Relaxed point defects in HfTiC (C2/m)

Each is one defect in a periodic cell, named by the atoms that it adds and removes. Nearby atoms may have rearranged, and its site needn't be the most stable one. Unless it was free, the lattice is the bulk crystal's, which may come from another functional.

Yb in place of one Hf atom (C18Hf17Ti18Yb, net moment 0.4 μB), relaxed in r2SCAN:
54
Lattice="-9.5356 0 -5.5402 3.6307 -4.7598 11.0082 7.2614 0 22.0164" pbc="T T T"
Yb -8.394 0 -3.536
C -4.801 0 -2.776
Ti -3.904 0 -0.783
Ti -6.38 0 0.712
Hf -4.164 -1.585 1.973
C -5.529 0 2.72
Hf -1.734 0 3.487
Ti -4.691 -3.174 4.7
Ti 0.465 -1.603 4.74
Ti -4.676 0 4.714
C -0.751 -3.173 5.496
C -0.76 0 5.487
Ti -1.997 -1.596 6.255
Hf 0.232 -3.179 7.492
Hf -4.936 -1.583 7.477
Hf 0.233 0 7.48
C -1.119 -1.582 8.239
Hf -2.482 -3.141 9.008
Hf 2.64 -1.584 9.008
Hf -2.495 0 8.985
Ti -0.266 -1.575 10.24
C -1.504 -3.173 10.984
C 3.624 -1.592 11.012
C -1.517 0 10.98
Ti -2.749 -1.589 11.729
Ti 2.397 -3.187 11.773
Ti 2.387 0 11.758
Hf -0.533 -3.175 12.981
Hf -0.535 0 12.97
C -1.904 -1.587 13.721
C 3.223 -3.147 13.772
C 3.233 0 13.756
Hf 1.861 -1.571 14.524
Ti 4.096 -3.157 15.748
Ti -1.06 -1.586 15.709
Ti 4.112 0 15.744
C 2.879 -1.587 16.505
Ti 1.674 0 17.235
Ti 1.634 -3.164 17.263
Hf -1.305 -3.177 18.485
Hf 3.863 -1.58 18.501
C 2.512 -3.178 19.247
Hf 6.27 -3.176 20.016
Hf 1.149 -1.619 20.016
Hf 6.256 0 19.985
Ti 3.365 -3.185 21.249
C 7.255 -3.168 22.021
C 2.127 -1.587 21.993
C 7.228 0 21.977
Ti 0.881 -3.171 22.737
Ti 6.028 -1.572 22.781
C 1.727 -3.173 24.729
C 6.854 -1.613 24.78
Hf 5.492 -3.189 25.532

Yb in place of one Ti atom (C18Hf18Ti17Yb), relaxed in r2SCAN:
54
Lattice="-9.5356 0 -5.5402 3.6307 -4.7598 11.0082 7.2614 0 22.0164" pbc="T T T"
Hf -8.601 0 -3.516
C -4.723 0 -2.693
Ti -3.888 0 -0.715
C -5.135 -1.589 -0.005
Ti -6.378 0 0.749
Hf -4.161 -1.588 1.988
C -5.532 -3.174 2.724
C -5.529 0 2.729
Hf -1.754 0 3.5
Ti -4.702 -3.135 4.699
Ti 0.512 -1.554 4.717
Ti -4.683 0 4.711
C -0.683 -3.12 5.461
C -0.729 0 5.485
Ti -1.969 -1.566 6.223
Hf -4.912 -1.595 7.447
Hf 0.225 -3.178 7.486
Hf 0.234 0 7.497
C -1.14 -1.592 8.236
Hf -2.486 -3.179 9.018
Hf 2.625 -1.582 9
Hf -2.498 0 8.997
Ti -0.272 -1.583 10.244
C -1.504 -3.171 11.003
C 3.608 -1.579 11.006
C -1.505 0 10.994
Ti -2.743 -1.581 11.743
Ti 2.379 -3.176 11.75
Ti 2.389 0 11.763
Hf -0.53 -3.172 12.996
Hf -0.523 0 13.006
C 3.245 -3.172 13.744
C -1.902 -1.586 13.732
C 3.259 0 13.745
Hf 1.905 -1.604 14.493
Ti 4.143 -3.206 15.725
Ti -1.071 -1.624 15.707
Ti 4.122 0 15.731
C 2.947 -1.64 16.469
C -2.261 0 16.472
Ti 1.662 -3.194 17.231
Yb 1.369 0 17.183
Hf -1.281 -3.165 18.455
Hf 3.856 -1.581 18.494
C 2.49 -3.168 19.244
Hf 6.256 -3.178 20.008
Hf 1.145 -1.581 20.026
Hf 6.271 0 20.024
Ti 3.359 -3.177 21.253
C 7.239 -3.181 22.014
Ti 0.888 -3.178 22.752
Ti 6.01 -1.583 22.758
C 6.876 -1.588 24.752
Hf 5.536 -3.156 25.501

Yb in place of one C atom (C17Hf18Ti18Yb, net moment 0.5 μB), relaxed in r2SCAN:
54
Lattice="-9.5356 0 -5.5402 3.6307 -4.7598 11.0082 7.2614 0 22.0164" pbc="T T T"
Hf -8.542 -0.093 -3.279
Ti -3.922 -0.016 -0.788
Ti -6.428 -0.007 0.713
Hf -4.169 -1.548 1.844
C -5.614 -0.008 2.683
C -5.456 -3.166 2.79
Hf -1.824 -0.059 3.55
Ti -4.062 -2.11 4.447
Ti 0.477 -1.637 4.762
Yb -4.945 -4.134 5.077
C -0.753 -0.033 5.526
Ti -1.981 -1.611 6.261
Hf 0.205 -3.197 7.506
Hf -4.923 -1.648 7.477
Hf 0.206 -0.029 7.528
C -1.154 -1.611 8.267
Hf -2.517 -3.183 9.004
Hf 2.645 -1.634 9.028
Hf -2.531 -0.032 9.017
Ti -0.309 -1.601 10.257
C -1.555 -3.19 10.976
C 3.607 -1.629 11.033
C -1.534 -0.01 10.999
Ti -2.779 -1.583 11.767
Ti 2.36 -0.062 11.789
Ti 2.222 -3.109 11.866
Hf -0.579 -3.185 12.965
C 3.21 -3.214 13.788
C -1.869 -1.578 13.776
C 3.266 -0.054 13.768
Hf 1.874 -1.632 14.532
Ti -1.083 -4.608 15.714
Ti -0.941 -1.983 15.723
Ti 4.082 -3.209 15.762
Ti 4.11 -0.057 15.769
C 2.857 -1.628 16.524
Ti 1.605 -3.224 17.265
Ti 1.63 -0.03 17.257
Hf -1.312 -3.192 18.478
Hf 3.826 -1.629 18.511
C 2.453 -0.026 19.246
C 2.45 -3.212 19.257
Hf 6.142 -0.037 19.842
Hf 6.209 -3.161 19.994
Hf 1.104 -1.621 19.999
Ti 3.318 -3.197 21.239
C 2.064 -1.596 21.953
C 7.089 -3.202 22.057
Ti 0.862 -3.19 22.769
Ti 6.034 -1.541 22.788
Hf 3.104 -4.756 23.994
C 6.822 -1.639 24.79
Hf 5.542 -3.247 25.519
C 6.528 -3.227 27.527
